Relaxed structures from a DFT study of Y on Al's site at the inversion domain boundary of the type IDB* on (10-10) in AlN (P63mc)

They can include metastable forms and reference structures, such as a clean host or a free molecule. Learned potentials proposed many of the starting structures, and made any amorphous part.

A guest at one site (Al167N168Y), relaxed in r2SCAN:
336
Lattice="9.3213 0 0 0 9.9579 0 0 0 37.7299" pbc="T T T"
N 6.214 3.033 0.849
N 3.136 3.053 0.828
N 9.291 3.053 0.828
Al 3.126 4.935 0.838
Al 9.302 4.935 0.838
N 0.005 8.012 0.849
N 3.101 8.012 0.849
Al 3.125 9.922 0.772
Al 9.303 9.922 0.772
Al 6.214 4.938 0.854
N 6.214 8.022 0.855
Al 6.214 9.919 0.853
N 1.553 0.643 1.468
Al 1.553 2.498 1.676
N 1.553 5.46 1.733
Al 1.553 7.353 1.73
N 4.649 0.539 1.76
N 7.779 0.539 1.76
Al 4.662 2.447 1.752
Al 7.765 2.447 1.752
N 4.663 5.535 1.755
N 7.765 5.535 1.755
Al 4.659 7.434 1.754
Al 7.769 7.434 1.754
Y 1.553 0.022 3.541
N 4.683 3.052 3.54
N 7.745 3.052 3.54
Al 4.678 4.935 3.55
Al 7.75 4.935 3.55
N 1.553 2.955 3.55
Al 1.553 4.917 3.555
N 1.553 7.774 3.551
N 4.652 8.009 3.558
N 7.775 8.009 3.558
Al 4.702 9.918 3.579
Al 7.726 9.918 3.579
N 6.214 0.545 4.475
Al 6.214 2.438 4.454
Al 3.162 2.494 4.491
Al 9.266 2.494 4.491
N 3.123 5.457 4.471
N 6.214 5.533 4.463
N 9.305 5.457 4.471
Al 3.123 7.347 4.463
Al 9.305 7.347 4.463
Al 6.214 7.426 4.457
N 3.32 0.639 4.602
N 9.108 0.639 4.602
N 3.111 8.019 6.246
N 9.317 8.019 6.246
N 6.214 3.038 6.257
N 3.111 3.056 6.293
N 9.316 3.056 6.293
Al 3.111 4.931 6.29
Al 6.214 4.933 6.265
Al 9.316 4.931 6.29
N 6.214 8.027 6.252
Al 3.153 9.917 6.322
Al 6.214 9.919 6.283
Al 9.274 9.917 6.322
N 1.553 0.527 7.137
Al 1.553 2.454 7.136
Al 4.667 2.451 7.148
Al 7.761 2.451 7.148
N 1.553 5.531 7.133
N 4.667 5.524 7.138
N 7.761 5.524 7.138
Al 1.553 7.449 7.123
Al 4.666 7.441 7.13
Al 7.762 7.441 7.13
N 4.687 0.531 7.196
N 7.741 0.531 7.196
Al 1.553 0.639 9.025
N 1.553 2.557 9.016
N 4.664 2.569 9.028
N 7.764 2.569 9.028
Al 1.553 5.63 9.014
Al 4.662 5.623 9.019
Al 7.766 5.623 9.019
N 4.661 7.544 9.011
N 7.766 7.544 9.011
N 1.553 7.55 9.006
Al 4.67 0.648 9.055
Al 7.758 0.648 9.055
N 0.001 0.058 9.897
N 3.106 0.058 9.897
N 6.214 0.055 9.921
Al 0.002 3.149 9.879
Al 3.105 3.149 9.879
Al 6.214 3.153 9.889
N 0.002 5.04 9.883
N 3.105 5.04 9.883
N 6.214 5.042 9.89
Al 3.108 8.127 9.876
Al 6.214 8.125 9.881
Al 9.32 8.127 9.876
Al 0.001 0.659 11.69
Al 3.105 0.659 11.69
Al 6.214 0.66 11.703
N 0 2.557 11.68
N 3.106 2.557 11.68
N 6.214 2.557 11.687
Al 0 5.637 11.68
Al 3.106 5.637 11.68
Al 6.214 5.638 11.685
N 0 7.534 11.675
N 3.107 7.534 11.675
N 6.214 7.533 11.68
N 1.553 0.065 12.578
N 4.657 0.065 12.581
N 7.771 0.065 12.581
Al 1.553 3.145 12.573
Al 4.659 3.145 12.574
Al 7.769 3.145 12.574
N 1.553 5.045 12.571
N 4.659 5.045 12.572
N 7.769 5.045 12.572
Al 1.553 8.122 12.57
Al 4.659 8.123 12.572
Al 7.768 8.123 12.572
Al 1.553 0.656 14.369
Al 4.659 0.656 14.371
Al 7.769 0.656 14.371
N 1.553 2.555 14.366
N 4.66 2.555 14.368
N 7.768 2.555 14.368
Al 1.553 5.635 14.364
Al 4.66 5.635 14.365
Al 7.768 5.635 14.365
N 1.553 7.534 14.364
N 4.66 7.534 14.365
N 7.768 7.534 14.365
N 0.001 0.065 15.262
N 3.106 0.065 15.262
N 6.214 0.065 15.261
Al 0 3.145 15.261
Al 3.106 3.145 15.261
Al 6.214 3.145 15.26
N 0 5.044 15.259
N 3.106 5.044 15.259
N 6.214 5.044 15.258
Al 0 8.123 15.259
Al 3.106 8.123 15.259
Al 6.214 8.123 15.259
Al 0 0.655 17.053
Al 3.106 0.655 17.053
Al 6.214 0.655 17.053
N 0 2.554 17.052
N 3.107 2.554 17.052
N 6.214 2.554 17.052
Al 0 5.634 17.051
Al 3.107 5.634 17.051
Al 6.214 5.634 17.05
N 0 7.533 17.051
N 3.107 7.533 17.051
N 6.214 7.533 17.051
N 1.553 0.064 17.946
N 4.66 0.065 17.946
N 7.767 0.065 17.946
Al 1.553 3.145 17.946
Al 4.66 3.145 17.945
Al 7.767 3.145 17.945
N 1.553 5.044 17.945
N 4.66 5.044 17.944
N 7.767 5.044 17.944
Al 1.553 8.123 17.945
Al 4.66 8.123 17.945
Al 7.767 8.123 17.945
Al 1.553 0.654 19.738
Al 4.66 0.654 19.737
Al 7.767 0.654 19.737
N 1.553 2.554 19.737
N 4.66 2.554 19.737
N 7.767 2.554 19.737
Al 1.553 5.633 19.737
Al 4.66 5.633 19.736
Al 7.767 5.633 19.736
N 1.553 7.532 19.737
N 4.66 7.533 19.737
N 7.767 7.533 19.737
N 0 0.064 20.63
N 3.107 0.064 20.63
N 6.214 0.064 20.63
Al 0 3.144 20.63
Al 3.107 3.144 20.63
Al 6.214 3.144 20.63
N 0 5.043 20.63
N 3.107 5.043 20.63
N 6.214 5.043 20.63
Al 0 8.123 20.63
Al 3.107 8.123 20.63
Al 6.214 8.123 20.63
Al 0 0.653 22.423
Al 3.107 0.653 22.423
Al 6.214 0.653 22.423
N 0 2.553 22.422
N 3.107 2.553 22.422
N 6.214 2.553 22.422
Al 0 5.631 22.423
Al 3.107 5.631 22.423
Al 6.214 5.631 22.423
N 0 7.532 22.422
N 3.107 7.532 22.422
N 6.214 7.532 22.422
N 1.553 0.064 23.315
N 4.66 0.064 23.315
N 7.767 0.064 23.315
Al 1.553 3.146 23.31
Al 4.66 3.146 23.311
Al 7.767 3.146 23.311
N 1.553 5.042 23.315
N 4.66 5.042 23.315
N 7.767 5.042 23.315
Al 1.553 8.125 23.31
Al 4.66 8.125 23.31
Al 7.767 8.125 23.31
Al 1.553 0.656 25.113
Al 4.66 0.656 25.114
Al 7.767 0.656 25.114
N 1.553 2.545 25.104
N 4.66 2.545 25.105
N 7.767 2.545 25.105
Al 1.553 5.635 25.114
Al 4.66 5.635 25.114
Al 7.767 5.635 25.114
N 1.553 7.524 25.104
N 4.66 7.524 25.104
N 7.767 7.524 25.104
N 0 0.072 25.974
N 3.107 0.072 25.974
N 6.214 0.072 25.974
Al 0 3.131 25.97
Al 3.107 3.131 25.97
Al 6.214 3.131 25.97
N 0 5.051 25.975
N 3.107 5.051 25.975
N 6.214 5.051 25.975
Al 0 8.11 25.969
Al 3.107 8.11 25.969
Al 6.214 8.11 25.97
N 0 3.033 27.848
N 3.106 3.033 27.848
N 6.214 3.033 27.848
N 0 8.011 27.848
N 3.106 8.011 27.848
N 6.214 8.011 27.848
Al 0 4.952 27.854
Al 3.106 4.952 27.854
Al 6.214 4.952 27.854
Al 0 9.931 27.852
Al 3.106 9.931 27.852
Al 6.214 9.931 27.852
N 1.553 0.559 28.718
N 4.66 0.56 28.715
N 7.768 0.56 28.715
Al 1.553 2.449 28.71
Al 4.66 2.449 28.708
Al 7.768 2.449 28.708
N 1.553 5.538 28.72
N 4.66 5.538 28.719
N 7.768 5.538 28.719
Al 1.553 7.427 28.71
Al 4.66 7.427 28.709
Al 7.768 7.427 28.709
N 1.553 3.041 30.509
N 4.659 3.041 30.507
N 7.768 3.041 30.507
Al 1.553 4.938 30.515
Al 4.66 4.938 30.513
Al 7.768 4.938 30.513
N 1.553 8.02 30.509
N 4.66 8.019 30.508
N 7.768 8.019 30.508
Al 1.553 9.917 30.511
Al 4.659 9.916 30.508
Al 7.768 9.916 30.508
N 3.107 0.552 31.398
N 6.214 0.552 31.39
N 9.32 0.552 31.398
Al 0 2.452 31.401
Al 3.107 2.452 31.401
Al 6.214 2.453 31.397
N 0 5.53 31.404
N 3.107 5.53 31.404
N 6.214 5.53 31.401
Al 0 7.431 31.402
Al 3.107 7.431 31.402
Al 6.214 7.43 31.398
N -0.001 3.041 33.195
N 3.107 3.041 33.195
N 6.214 3.042 33.189
Al -0.001 4.939 33.198
Al 3.107 4.939 33.198
Al 6.214 4.94 33.194
N 3.107 8.019 33.196
N 6.214 8.018 33.192
N 9.32 8.019 33.196
Al 3.108 9.919 33.19
Al 6.214 9.917 33.178
Al 9.319 9.919 33.19
N 1.553 0.552 34.076
N 4.668 0.551 34.072
N 7.759 0.551 34.072
Al 1.553 2.451 34.088
Al 4.664 2.451 34.085
Al 7.764 2.451 34.085
N 1.553 5.529 34.093
N 4.662 5.53 34.09
N 7.766 5.53 34.09
Al 1.553 7.429 34.091
Al 4.662 7.427 34.089
Al 7.766 7.427 34.089
N 1.553 3.038 35.886
N 4.667 3.043 35.876
N 7.761 3.043 35.876
Al 1.553 4.939 35.887
Al 4.664 4.941 35.883
Al 7.764 4.941 35.883
N 1.553 8.021 35.884
N 4.666 8.015 35.883
N 7.762 8.015 35.883
Al 1.553 9.923 35.866
Al 4.677 9.914 35.858
Al 7.751 9.914 35.858
N 3.133 0.549 36.723
N 9.295 0.549 36.723
N 6.214 0.549 36.783
Al 3.116 2.447 36.768
Al 9.311 2.447 36.768
Al 6.214 2.452 36.781
N 3.11 5.533 36.778
N 6.214 5.528 36.79
N 9.318 5.533 36.778
Al 3.108 7.429 36.776
Al 6.214 7.427 36.788
Al 9.319 7.429 36.776

A guest at one site (Al167N168Y), relaxed in r2SCAN:
336
Lattice="9.3213 0 0 0 9.9579 0 0 0 37.7299" pbc="T T T"
Y -0.001 0.026 0.847
N 3.129 3.054 0.85
N 6.191 3.054 0.85
N -0.001 2.956 0.858
Al -0.001 4.918 0.864
Al 3.124 4.937 0.858
Al 6.196 4.937 0.858
N -0.001 7.778 0.862
N 3.099 8.012 0.869
N 6.221 8.012 0.869
Al 3.148 9.92 0.887
Al 6.172 9.92 0.887
N 4.66 0.547 1.783
Al 4.66 2.443 1.767
Al 1.608 2.498 1.804
Al 7.712 2.498 1.804
N 1.569 5.462 1.78
N 4.66 5.537 1.773
N 7.751 5.462 1.78
Al 1.569 7.354 1.779
Al 4.66 7.432 1.773
Al 7.751 7.354 1.779
N 1.766 0.641 1.91
N 7.554 0.641 1.91
N 4.66 3.036 3.567
N 1.556 3.053 3.603
N 7.763 3.053 3.603
Al 1.557 4.937 3.593
Al 4.66 4.94 3.57
Al 7.763 4.937 3.593
N 1.557 8.013 3.562
N 4.66 8.023 3.569
N 7.763 8.013 3.562
Al 1.6 9.924 3.626
Al 4.66 9.928 3.588
Al 7.719 9.924 3.626
N -0.001 0.541 4.47
N 3.132 0.55 4.528
N 6.188 0.55 4.528
Al -0.001 2.444 4.471
Al 3.113 2.444 4.481
Al 6.207 2.444 4.481
N -0.001 5.537 4.471
N 3.113 5.532 4.475
N 6.207 5.532 4.475
Al -0.001 7.432 4.461
Al 3.112 7.427 4.468
Al 6.208 7.427 4.468
N -0.001 3.045 6.268
N 3.111 3.05 6.274
N 6.209 3.05 6.274
Al -0.001 4.937 6.272
Al 3.109 4.938 6.277
Al 6.211 4.938 6.277
N -0.001 8.027 6.259
N 3.108 8.023 6.267
N 6.212 8.023 6.267
Al -0.001 9.916 6.28
Al 3.116 9.912 6.306
Al 6.204 9.912 6.306
N 1.551 0.54 7.146
N 7.769 0.54 7.146
Al 1.554 2.462 7.136
Al 4.66 2.461 7.146
Al 7.766 2.462 7.136
N 1.552 5.52 7.136
N 4.66 5.52 7.142
N 7.768 5.52 7.136
Al 1.552 7.439 7.13
Al 4.66 7.437 7.136
Al 7.768 7.439 7.13
N 4.66 0.539 7.172
Al 1.552 0.643 9.024
Al 4.66 0.646 9.039
Al 7.768 0.643 9.024
N 1.553 2.562 9.015
N 4.66 2.565 9.024
N 7.767 2.562 9.015
Al 1.553 5.62 9.016
Al 4.66 5.619 9.021
Al 7.767 5.62 9.016
N 1.552 7.541 9.01
N 4.66 7.54 9.014
N 7.768 7.541 9.01
N -0.001 0.055 9.889
N 3.104 0.055 9.893
N 6.216 0.055 9.893
Al -0.001 3.146 9.876
Al 3.105 3.147 9.879
Al 6.215 3.147 9.879
N -0.001 5.035 9.884
N 3.105 5.036 9.885
N 6.215 5.036 9.885
Al -0.001 8.124 9.874
Al 3.106 8.124 9.875
Al 6.214 8.124 9.875
Al -0.001 0.656 11.682
Al 3.105 0.656 11.685
Al 6.215 0.656 11.685
N -0.001 2.553 11.675
N 3.106 2.553 11.678
N 6.214 2.553 11.678
Al -0.001 5.635 11.678
Al 3.106 5.636 11.68
Al 6.214 5.636 11.68
N -0.001 7.532 11.673
N 3.106 7.532 11.675
N 6.214 7.532 11.675
N 1.552 0.063 12.572
N 4.66 0.063 12.57
N 7.768 0.063 12.572
Al 1.552 3.142 12.569
Al 4.66 3.142 12.568
Al 7.768 3.142 12.569
N 1.552 5.042 12.568
N 4.66 5.042 12.568
N 7.768 5.042 12.568
Al 1.552 8.12 12.567
Al 4.66 8.12 12.567
Al 7.768 8.12 12.567
Al 1.552 0.654 14.363
Al 4.66 0.654 14.362
Al 7.768 0.654 14.363
N 1.553 2.553 14.362
N 4.66 2.553 14.362
N 7.767 2.553 14.362
Al 1.553 5.633 14.361
Al 4.66 5.633 14.361
Al 7.767 5.633 14.361
N 1.553 7.531 14.361
N 4.66 7.532 14.36
N 7.767 7.531 14.361
N -0.001 0.063 15.256
N 3.106 0.063 15.255
N 6.214 0.063 15.255
Al -0.001 3.143 15.255
Al 3.106 3.143 15.255
Al 6.214 3.143 15.255
N -0.001 5.042 15.254
N 3.106 5.042 15.254
N 6.214 5.042 15.254
Al -0.001 8.121 15.255
Al 3.106 8.121 15.254
Al 6.214 8.121 15.254
Al -0.001 0.653 17.047
Al 3.106 0.653 17.046
Al 6.214 0.653 17.046
N -0.001 2.552 17.047
N 3.106 2.553 17.047
N 6.214 2.553 17.047
Al -0.001 5.632 17.046
Al 3.106 5.632 17.046
Al 6.214 5.632 17.046
N -0.001 7.531 17.046
N 3.106 7.531 17.046
N 6.214 7.531 17.046
N 1.553 0.063 17.94
N 4.66 0.063 17.94
N 7.767 0.063 17.94
Al 1.553 3.143 17.94
Al 4.66 3.143 17.94
Al 7.767 3.143 17.94
N 1.553 5.042 17.939
N 4.66 5.042 17.939
N 7.767 5.042 17.939
Al 1.553 8.122 17.94
Al 4.66 8.122 17.94
Al 7.767 8.122 17.94
Al 1.553 0.653 19.731
Al 4.66 0.653 19.731
Al 7.767 0.653 19.731
N 1.553 2.552 19.732
N 4.66 2.552 19.732
N 7.767 2.552 19.732
Al 1.553 5.632 19.731
Al 4.66 5.632 19.731
Al 7.767 5.632 19.731
N 1.553 7.531 19.732
N 4.66 7.531 19.732
N 7.767 7.531 19.732
N -0.001 0.063 20.624
N 3.106 0.063 20.625
N 6.214 0.063 20.625
Al -0.001 3.143 20.625
Al 3.106 3.143 20.625
Al 6.214 3.143 20.625
N -0.001 5.042 20.625
N 3.106 5.042 20.625
N 6.214 5.042 20.625
Al -0.001 8.122 20.624
Al 3.106 8.122 20.624
Al 6.214 8.122 20.624
Al -0.001 0.652 22.417
Al 3.106 0.652 22.418
Al 6.214 0.652 22.418
N -0.001 2.552 22.417
N 3.106 2.552 22.417
N 6.214 2.552 22.417
Al -0.001 5.631 22.418
Al 3.106 5.631 22.418
Al 6.214 5.631 22.418
N -0.001 7.531 22.417
N 3.106 7.531 22.417
N 6.214 7.531 22.417
N 1.553 0.063 23.309
N 4.66 0.063 23.309
N 7.767 0.063 23.309
Al 1.553 3.145 23.305
Al 4.66 3.145 23.305
Al 7.767 3.145 23.305
N 1.553 5.042 23.31
N 4.66 5.042 23.31
N 7.767 5.042 23.31
Al 1.553 8.124 23.305
Al 4.66 8.124 23.305
Al 7.767 8.124 23.305
Al 1.552 0.656 25.107
Al 4.66 0.655 25.107
Al 7.768 0.656 25.107
N 1.553 2.545 25.099
N 4.66 2.545 25.1
N 7.767 2.545 25.099
Al 1.553 5.634 25.109
Al 4.66 5.634 25.109
Al 7.767 5.634 25.109
N 1.552 7.523 25.099
N 4.66 7.523 25.099
N 7.768 7.523 25.099
N -0.001 0.071 25.969
N 3.106 0.071 25.966
N 6.214 0.071 25.966
Al -0.001 3.131 25.966
Al 3.106 3.132 25.965
Al 6.214 3.132 25.965
N -0.001 5.051 25.971
N 3.106 5.051 25.97
N 6.214 5.051 25.97
Al -0.001 8.109 25.965
Al 3.106 8.109 25.964
Al 6.214 8.109 25.964
N -0.001 3.033 27.844
N 3.105 3.034 27.843
N 6.215 3.034 27.843
Al 3.106 4.953 27.849
Al 6.214 4.953 27.849
N -0.001 8.012 27.844
N 3.106 8.011 27.842
N 6.214 8.011 27.842
Al -0.001 9.932 27.847
Al 3.105 9.932 27.843
Al 6.215 9.932 27.843
Al -0.001 4.953 27.85
N 1.553 0.56 28.71
N 4.66 0.561 28.702
N 7.767 0.56 28.71
Al 1.553 2.449 28.705
Al 4.66 2.45 28.701
Al 7.767 2.449 28.705
N 1.553 5.539 28.717
N 4.66 5.539 28.713
N 7.767 5.539 28.717
Al 1.553 7.428 28.706
Al 4.66 7.427 28.702
Al 7.767 7.428 28.706
N 1.553 3.042 30.505
N 4.66 3.044 30.498
N 7.767 3.042 30.505
Al 1.553 4.939 30.512
Al 4.66 4.939 30.508
Al 7.767 4.939 30.512
N 1.554 8.02 30.506
N 4.66 8.019 30.501
N 7.766 8.02 30.506
Al 1.555 9.918 30.504
Al 4.66 9.916 30.491
Al 7.765 9.918 30.504
N -0.001 0.554 31.386
N 3.115 0.553 31.381
N 6.205 0.553 31.381
Al -0.001 2.454 31.397
Al 3.11 2.454 31.393
Al 6.21 2.454 31.393
N -0.001 5.531 31.403
N 3.108 5.531 31.4
N 6.212 5.531 31.4
Al -0.001 7.432 31.399
Al 3.108 7.43 31.397
Al 6.212 7.43 31.397
N -0.001 3.04 33.195
N 3.113 3.045 33.186
N 6.207 3.045 33.186
Al -0.001 4.94 33.197
Al 3.11 4.942 33.193
Al 6.21 4.942 33.193
N -0.001 8.023 33.194
N 3.112 8.017 33.192
N 6.208 8.017 33.192
Al -0.001 9.924 33.176
Al 3.123 9.916 33.168
Al 6.197 9.916 33.168
N 1.579 0.551 34.031
N 7.741 0.551 34.031
N 4.66 0.551 34.092
Al 1.562 2.449 34.077
Al 7.757 2.449 34.077
Al 4.66 2.454 34.091
N 1.556 5.535 34.088
N 4.66 5.53 34.099
N 7.764 5.535 34.088
Al 1.555 7.432 34.086
Al 4.66 7.429 34.098
Al 7.765 7.432 34.086
Al 1.571 9.924 35.81
Al 7.749 9.924 35.81
N 4.66 3.036 35.889
N 1.583 3.055 35.867
N 7.737 3.055 35.867
Al 1.572 4.937 35.877
Al 4.66 4.94 35.894
Al 7.748 4.937 35.877
N 1.547 8.015 35.889
N 4.66 8.024 35.895
N 7.773 8.015 35.889
Al 4.66 9.922 35.892
N -0.001 0.646 36.505
Al -0.001 2.501 36.715
N 3.095 0.541 36.799
N 6.225 0.541 36.799
Al 3.108 2.45 36.792
Al 6.212 2.45 36.792
N -0.001 5.462 36.773
N 3.109 5.538 36.795
N 6.211 5.538 36.795
Al -0.001 7.356 36.77
Al 3.105 7.437 36.795
Al 6.215 7.437 36.795

A guest at one site (Al167N168Y), relaxed in r2SCAN:
336
Lattice="9.3213 0 0 0 9.9579 0 0 0 37.7299" pbc="T T T"
N 0 3.04 0.86
N 3.107 3.04 0.86
N 6.214 3.04 0.86
Al 0 4.94 0.86
Al 3.107 4.94 0.86
Al 6.214 4.94 0.86
N 0 8.019 0.86
N 3.107 8.019 0.86
N 6.214 8.019 0.86
Al 0 9.918 0.859
Al 3.107 9.918 0.86
Al 6.214 9.918 0.86
N 1.553 0.551 1.752
N 4.661 0.551 1.752
N 7.768 0.551 1.752
Al 1.553 2.45 1.753
Al 4.661 2.45 1.753
Al 7.768 2.45 1.753
N 1.553 5.53 1.754
N 4.661 5.53 1.754
N 7.768 5.53 1.754
Al 1.553 7.428 1.753
Al 4.661 7.428 1.753
Al 7.768 7.428 1.753
N 1.553 3.041 3.545
N 4.661 3.04 3.545
N 7.768 3.041 3.545
Al 1.553 4.941 3.547
Al 4.661 4.941 3.547
Al 7.768 4.941 3.547
N 1.553 8.019 3.546
N 4.661 8.019 3.546
N 7.768 8.019 3.546
Al 1.553 9.92 3.545
Al 4.661 9.92 3.545
Al 7.768 9.92 3.545
N 0 0.551 4.438
N 3.107 0.551 4.436
N 6.215 0.551 4.436
Al 0 2.447 4.434
Al 3.107 2.447 4.433
Al 6.215 2.447 4.433
N 0 5.53 4.44
N 3.107 5.53 4.439
N 6.215 5.53 4.439
Al 0 7.426 4.435
Al 3.107 7.426 4.434
Al 6.215 7.426 4.434
N 0 3.048 6.229
N 3.106 3.049 6.227
N 6.216 3.049 6.227
Al 0 4.937 6.239
Al 3.106 4.937 6.237
Al 6.215 4.937 6.237
N 0 8.026 6.23
N 3.107 8.026 6.228
N 6.215 8.026 6.228
Al 0 9.916 6.237
Al 3.106 9.916 6.234
Al 6.215 9.916 6.233
N 1.554 0.543 7.095
N 4.661 0.546 7.087
N 7.767 0.543 7.095
Al 1.554 2.462 7.094
Al 4.661 2.465 7.089
Al 7.768 2.462 7.094
N 1.554 5.52 7.102
N 4.661 5.518 7.098
N 7.768 5.52 7.102
Al 1.554 7.44 7.096
Al 4.661 7.438 7.092
Al 7.768 7.44 7.096
Al 1.555 0.637 8.973
Al 4.661 0.64 8.961
Al 7.766 0.637 8.973
N 1.554 2.559 8.975
N 4.661 2.56 8.969
N 7.767 2.559 8.975
Al 1.554 5.617 8.981
Al 4.661 5.617 8.977
Al 7.768 5.617 8.981
N 1.554 7.537 8.975
N 4.661 7.535 8.969
N 7.768 7.537 8.975
N 0 0.051 9.832
N 3.115 0.052 9.828
N 6.206 0.052 9.828
Al 0 3.142 9.837
Al 3.109 3.144 9.834
Al 6.212 3.144 9.834
N 0 5.032 9.849
N 3.109 5.031 9.846
N 6.213 5.031 9.846
Al 0 8.12 9.835
Al 3.111 8.12 9.832
Al 6.211 8.12 9.832
Al 0 0.648 11.624
Al 3.124 0.657 11.616
Al 6.197 0.657 11.616
N 0 2.547 11.637
N 3.113 2.553 11.636
N 6.209 2.553 11.636
Al 0 5.632 11.645
Al 3.111 5.63 11.642
Al 6.211 5.63 11.642
N 0 7.53 11.639
N 3.114 7.525 11.63
N 6.208 7.525 11.63
N 1.58 0.061 12.474
N 4.661 0.061 12.536
N 7.742 0.061 12.474
Al 1.555 3.137 12.528
Al 4.661 3.139 12.54
Al 7.766 3.137 12.528
N 1.556 5.035 12.531
N 4.661 5.04 12.543
N 7.765 5.035 12.531
Al 1.563 8.119 12.52
Al 4.661 8.115 12.533
Al 7.758 8.119 12.52
Al 1.572 0.646 14.254
Al 4.661 0.649 14.336
Al 7.749 0.646 14.254
N 4.661 2.546 14.338
N 1.548 2.555 14.333
N 7.773 2.555 14.333
Al 1.573 5.633 14.321
Al 4.661 5.63 14.338
Al 7.749 5.633 14.321
N 1.584 7.515 14.311
N 4.661 7.534 14.332
N 7.738 7.515 14.311
N 0 9.924 14.947
N 3.096 0.071 15.242
N 6.226 0.071 15.242
Al 3.106 3.133 15.239
Al 6.216 3.133 15.239
Al 0 3.214 15.214
N 3.11 5.032 15.239
N 6.211 5.032 15.239
N 0 5.107 15.216
Al 0 8.069 15.158
Al 3.109 8.12 15.235
Al 6.213 8.12 15.235
Y 0 0.586 17.019
N 3.1 2.558 17.042
N 6.222 2.558 17.042
N 0 2.791 17.035
Al 3.124 5.633 17.031
Al 6.197 5.633 17.031
Al 0 5.652 17.037
N 3.129 7.516 17.023
N 6.192 7.516 17.023
N 0 7.614 17.031
Al 3.149 0.651 17.059
Al 6.172 0.651 17.059
Al 4.661 3.138 17.947
N 4.661 5.033 17.946
Al 4.661 8.126 17.941
N 4.661 0.065 17.956
Al 1.569 3.215 17.953
Al 7.752 3.215 17.953
N 1.569 5.108 17.953
N 7.752 5.108 17.953
Al 1.609 8.072 17.978
Al 7.713 8.072 17.978
N 1.767 9.93 18.083
N 7.555 9.93 18.083
N 4.661 2.547 19.742
N 1.558 2.558 19.735
N 7.763 2.558 19.735
Al 4.661 5.631 19.741
N 4.661 7.534 19.74
Al 1.601 0.647 19.797
Al 4.661 0.643 19.759
Al 7.72 0.647 19.797
Al 1.558 5.634 19.764
Al 7.764 5.634 19.764
N 1.557 7.517 19.776
N 7.764 7.517 19.776
N 0 0.071 20.643
Al 0 3.135 20.639
Al 3.112 3.14 20.646
Al 6.209 3.14 20.646
N 0 5.033 20.645
N 3.113 5.037 20.648
N 6.208 5.037 20.648
Al 0 8.123 20.648
N 3.133 0.062 20.7
N 6.188 0.062 20.7
Al 3.113 8.123 20.658
Al 6.208 8.123 20.658
Al 0 0.649 22.447
N 0 2.55 22.436
N 3.108 2.554 22.444
N 6.213 2.554 22.444
Al 0 5.63 22.44
Al 3.11 5.628 22.444
Al 6.212 5.628 22.444
N 0 7.532 22.443
N 3.111 7.527 22.449
N 6.21 7.527 22.449
Al 3.117 0.653 22.473
Al 6.204 0.653 22.473
N 1.552 0.062 23.344
N 7.769 0.062 23.344
Al 1.552 3.145 23.33
Al 4.66 3.147 23.336
Al 7.769 3.145 23.33
N 1.553 5.041 23.335
N 4.66 5.041 23.341
N 7.768 5.041 23.335
Al 1.554 8.122 23.334
Al 4.66 8.122 23.343
Al 7.767 8.122 23.334
N 4.661 0.061 23.369
Al 1.552 0.655 25.142
Al 7.769 0.655 25.142
N 1.553 2.545 25.126
N 4.66 2.545 25.131
N 7.768 2.545 25.126
Al 1.553 5.634 25.135
Al 4.66 5.633 25.14
Al 7.768 5.634 25.135
N 1.554 7.523 25.129
N 4.66 7.521 25.136
N 7.767 7.523 25.129
Al 4.66 0.656 25.156
N 0 0.071 26.004
N 3.104 0.072 26.008
N 6.217 0.072 26.008
Al 0 3.131 25.993
Al 3.105 3.131 25.994
Al 6.215 3.131 25.994
N 3.106 5.05 25.999
N 6.215 5.05 25.999
N 0 5.05 25.998
Al 0 8.109 25.995
Al 3.106 8.109 25.998
Al 6.215 8.109 25.998
N 0 3.031 27.872
N 3.106 3.031 27.873
N 6.215 3.031 27.873
Al 0 4.951 27.877
Al 3.106 4.951 27.878
Al 6.215 4.951 27.878
N 0 8.009 27.874
N 3.106 8.009 27.876
N 6.214 8.009 27.876
Al 0 9.929 27.881
Al 3.106 9.929 27.884
Al 6.215 9.929 27.884
N 1.552 0.558 28.747
N 4.66 0.558 28.746
N 7.769 0.558 28.747
Al 1.553 2.447 28.735
Al 4.66 2.447 28.734
Al 7.768 2.447 28.735
N 1.553 5.536 28.744
N 4.66 5.536 28.744
N 7.768 5.536 28.744
Al 1.553 7.425 28.736
Al 4.66 7.425 28.736
Al 7.768 7.425 28.736
N 1.553 3.04 30.533
N 4.661 3.04 30.533
N 7.768 3.04 30.533
Al 1.553 4.936 30.538
Al 4.661 4.936 30.538
Al 7.768 4.936 30.538
N 1.553 8.019 30.534
N 4.661 8.019 30.534
N 7.768 8.019 30.534
Al 1.553 9.915 30.54
Al 4.661 9.915 30.54
Al 7.768 9.915 30.54
N 0 0.551 31.428
N 3.107 0.551 31.428
N 6.214 0.551 31.428
Al 0 2.451 31.426
Al 3.107 2.451 31.426
Al 6.214 2.451 31.426
N 0 5.529 31.427
N 3.107 5.529 31.427
N 6.214 5.529 31.427
Al 0 7.43 31.427
Al 3.107 7.43 31.426
Al 6.214 7.43 31.426
N 0 3.04 33.219
N 3.107 3.04 33.219
N 6.214 3.04 33.219
Al 0 4.939 33.219
Al 3.107 4.939 33.219
Al 6.214 4.939 33.219
N 0 8.019 33.22
N 3.107 8.019 33.22
N 6.214 8.019 33.22
Al 0 9.918 33.22
Al 3.107 9.918 33.22
Al 6.214 9.918 33.22
N 1.554 0.551 34.113
N 4.661 0.551 34.113
N 7.768 0.551 34.113
Al 1.554 2.45 34.113
Al 4.661 2.45 34.113
Al 7.768 2.45 34.113
N 1.554 5.529 34.112
N 4.661 5.529 34.112
N 7.768 5.529 34.112
Al 1.554 7.429 34.113
Al 4.661 7.429 34.113
Al 7.768 7.429 34.113
N 1.554 3.04 35.904
N 4.661 3.04 35.904
N 7.768 3.04 35.904
Al 1.554 4.939 35.904
Al 4.661 4.939 35.904
Al 7.768 4.939 35.904
N 1.554 8.019 35.905
N 4.661 8.019 35.905
N 7.768 8.019 35.905
Al 1.554 9.918 35.904
Al 4.661 9.918 35.904
Al 7.768 9.918 35.904
N 0 0.551 36.797
N 3.107 0.551 36.798
N 6.214 0.551 36.798
Al 0 2.45 36.798
Al 3.107 2.45 36.798
Al 6.214 2.45 36.798
N 0 5.53 36.798
N 3.107 5.53 36.798
N 6.214 5.53 36.798
Al 0 7.429 36.798
Al 3.107 7.429 36.798
Al 6.214 7.429 36.798
